Relaxed surfaces of Cu2ZnIn2S5 (C222)

Miller indices refer to the conventional cell with roughly a = 27.3 Å, b = 5.5 Å, c = 5.5 Å. A slab's termination, or an adsorbate's site, needn't be the most stable one. Unless it was free, the lattice is the bulk crystal's, which may come from another functional.

A (011) slab (24 Cu, 24 In, 60 S and 12 Zn atoms), relaxed in r2SCAN+rVV10:
120
Lattice="7.7362 0 0 0 27.5539 0 0 0 24.2428" pbc="T T F"
S 5.58 9.509 7.013
S 6.051 20.736 7.012
S 1.725 3.965 7.131
S 1.952 9.612 7.134
S 2.026 15.13 7.146
S 5.633 15.087 7.149
S 1.9 20.806 7.135
S 2.018 26.265 7.096
S 5.884 4.039 7.245
S 5.861 26.398 7.251
In 7.543 10.623 7.728
In 3.722 5.01 7.843
Cu 3.842 10.623 7.757
Cu 3.838 16.23 7.796
In 7.687 16.164 7.752
Cu 0.029 21.849 7.819
In 4.057 21.772 7.757
Zn 0.176 27.275 7.816
Zn 3.829 27.315 7.84
Cu 0.014 5.114 7.898
Cu 5.824 8.443 8.997
Zn 1.953 13.809 9.04
Cu 5.754 19.593 8.951
Cu 2.011 2.931 9.138
S 3.828 12.439 9.057
Zn 5.708 13.809 9.068
S 3.983 18.055 9.062
In 1.877 19.372 9.14
Cu 1.996 25.144 9.071
S 7.608 6.93 9.174
In 1.985 8.248 9.191
S 7.696 12.54 9.244
S 0.215 23.614 9.162
In 5.866 24.937 9.243
In 5.934 2.699 9.307
S 7.523 18.068 9.275
S 3.772 23.625 9.344
S 0.257 1.376 9.394
S 3.802 1.432 9.398
S 4.056 6.918 9.353
S 5.893 9.707 10.969
S 5.868 15.139 11.025
S 1.813 15.155 11
Cu 7.703 16.541 10.996
S 5.722 20.774 10.966
S 2.077 4.173 11.108
In 3.832 11.082 11.132
Cu 7.724 11.122 11.066
In 3.849 16.575 11.068
Cu 3.877 22.157 11.124
S 2.013 26.294 11.101
Cu 3.941 5.537 11.199
S 1.793 9.688 11.227
S 2.067 20.731 11.232
In 0.041 22.158 11.177
Zn 0.073 0.044 11.312
Zn 3.935 0.081 11.315
In 0.018 5.562 11.253
S 5.864 26.296 11.337
S 5.744 4.111 11.36
S 7.719 12.519 12.906
Zn 5.773 13.821 12.931
Zn 1.912 13.858 12.928
S 0.103 17.888 12.882
S 3.78 6.954 13.01
Cu 1.906 19.314 13.044
In 5.828 19.339 12.99
S 4.054 23.465 13.016
Cu 1.97 8.38 13.119
In 5.805 8.381 13.065
S 3.834 12.517 13.142
S 3.77 17.95 13.134
In 2.015 24.859 13.111
S 4.034 1.378 13.243
S 7.715 1.362 13.218
In 1.998 2.798 13.175
Cu 5.88 2.764 13.247
Cu 5.859 24.899 13.177
S 0.125 6.997 13.277
S 7.69 23.484 13.274
S 2.045 15.209 14.845
S 5.59 15.152 14.849
S 2.075 9.848 14.899
In 7.649 16.476 14.936
S 1.791 20.695 14.889
S 6.06 4.291 14.968
In 7.717 11.16 14.999
S 5.887 26.317 14.999
In 3.97 5.595 15.103
S 5.632 9.837 15.081
Cu 3.835 16.708 15.105
S 5.974 20.707 15.068
In 3.862 22.025 15.052
Zn 0.139 0.033 15.175
Zn 3.894 0.032 15.203
S 1.864 4.278 15.18
Cu 3.85 11.367 15.172
Cu 0.023 22.22 15.246
S 2.018 26.215 15.186
Cu 0.093 5.816 15.292
Cu 5.833 18.891 16.345
Cu 2.009 2.453 16.447
Cu 5.818 8.072 16.424
Zn 2.018 13.538 16.403
Zn 5.671 13.498 16.427
In 2.125 18.787 16.4
In 5.896 2.387 16.49
In 1.789 7.995 16.486
Cu 2.004 24.4 16.486
In 6.04 24.4 16.515
S 7.722 12.621 16.992
S 7.698 17.816 16.998
S 0.213 1.311 17.094
S 3.821 1.353 17.097
S 3.947 7.029 17.107
S 3.829 12.488 17.147
S 4.122 17.742 17.112
S 3.895 23.389 17.108
S 7.532 6.959 17.23
S 0.267 23.286 17.23

A (510) slab (12 Cu, 12 In, 30 S and 6 Zn atoms), relaxed in r2SCAN+rVV10 with the first 20 atoms held:
60
Lattice="5.4773 0 0 0 19.3998 0 0 0 24.2752" pbc="T T F"
S 4.182 17.666 11.05
Cu 0 0.16 11.106
In 0 4.07 11.136
S 3.946 6.021 11.147
S 4.111 10.039 11.057
Zn 0 15.721 11.147
S 4.111 2.004 11.237
In 0 7.972 11.158
Cu 0 11.882 11.187
S 4.182 13.776 11.244
S 1.366 0.307 12.948
Cu 2.739 2.144 13.073
S 1.532 4.098 13.087
Cu 2.739 6.052 13.101
In 2.739 9.948 13.117
S 1.295 11.955 13.081
Zn 2.739 13.798 13.087
S 1.295 15.641 13.093
In 2.739 17.648 13.057
S 1.366 7.889 13.225
S 3.941 5.736 7.005
S 4.215 2.058 7.114
S 3.926 9.809 7.073
S 4.074 13.85 7.154
S 4.017 17.629 7.171
Zn 5.136 0.081 7.739
In 5.052 7.692 7.686
Cu 5.095 4.002 7.763
Cu 5.017 15.768 7.779
In 5.1 11.771 7.853
Cu 2.957 5.984 9.038
In 2.79 2.133 9.089
S 1.407 4.218 9.099
Cu 2.843 9.869 9.106
Zn 2.82 17.684 9.097
S 1.524 7.937 9.179
In 2.72 13.936 9.237
S 1.26 15.867 9.203
S 1.362 0.107 9.266
S 1.485 11.73 9.398
S 4.243 6.177 14.884
S 4.19 13.861 14.929
S 3.957 2.067 14.995
In 0.107 0.132 15.139
In 5.473 3.959 15.051
S 4.209 9.884 15.117
Zn 5.423 11.892 15.051
S 4.116 17.504 15.107
Cu 0.161 8.003 15.215
Cu 0.192 15.738 15.153
In 2.364 6.165 16.43
Cu 2.306 2.144 16.497
Zn 2.398 9.994 16.495
In 2.288 14.011 16.479
Cu 2.332 17.748 16.466
S 1.22 11.849 17.007
S 1.369 4.065 17.124
S 1.405 0.248 17.168
S 1.287 8.178 17.204
S 1.205 15.971 17.177

A (111) slab (12 Cu, 12 In, 30 S and 6 Zn atoms), relaxed in r2SCAN+rVV10 with the first 20 atoms held:
60
Lattice="7.7362 0 0 1.9291 13.912 0 0 0 25.3647" pbc="T T F"
S 3.778 5.493 11.001
S 7.876 5.461 11.228
Cu 1.959 6.861 11.308
In 5.827 6.857 11.308
S 7.76 11.013 11.787
S 3.894 10.984 11.992
Zn 1.959 12.299 12.072
Zn 5.827 12.299 12.072
S 5.943 2.462 12.526
S 1.852 2.43 12.757
In 3.898 3.829 12.836
Cu 7.766 3.825 12.835
S 2.08 7.987 13.307
S 5.716 7.955 13.528
In 7.766 9.343 13.61
Cu 3.898 9.358 13.612
S 2.067 13.33 14.171
S 5.728 13.33 14.169
Cu 1.969 0.79 14.362
In 5.837 0.805 14.364
S 4.092 5.938 7.194
S 7.671 6.004 7.218
S 7.755 11.494 7.844
In 2.066 6.879 7.975
Cu 5.833 6.985 8.013
S 3.879 11.604 7.96
Zn 5.912 12.448 8.644
S 2.034 3.034 8.662
Zn 1.853 12.452 8.653
S 5.611 2.884 8.792
Cu 3.903 4.37 8.843
In 7.599 4.219 8.978
S 5.988 8.598 9.529
Cu 7.774 10.096 9.633
S 1.811 8.572 9.74
In 3.895 9.899 9.746
S 7.639 0.012 10.403
S 5.936 13.906 10.404
In 1.966 1.409 10.464
Cu 5.83 1.441 10.455
S 7.574 4.936 14.807
S 4.011 5.017 15.026
In 1.859 6.289 15.114
Cu 5.887 6.449 15.268
S 3.924 10.498 15.615
S 7.786 10.402 15.834
Zn 5.893 11.756 15.933
Zn 1.942 11.753 15.953
Cu 3.897 3.063 16.07
S 1.965 2.056 16.322
S 5.726 1.953 16.602
In 4.085 8.417 16.895
Cu 7.789 8.423 16.872
In 7.684 3.606 16.994
S 6.052 7.197 17.419
S 1.938 7.338 17.363
In 3.927 13.886 17.565
Cu 7.784 13.886 17.568
S 5.958 12.704 18.042
S 1.878 12.729 18.051
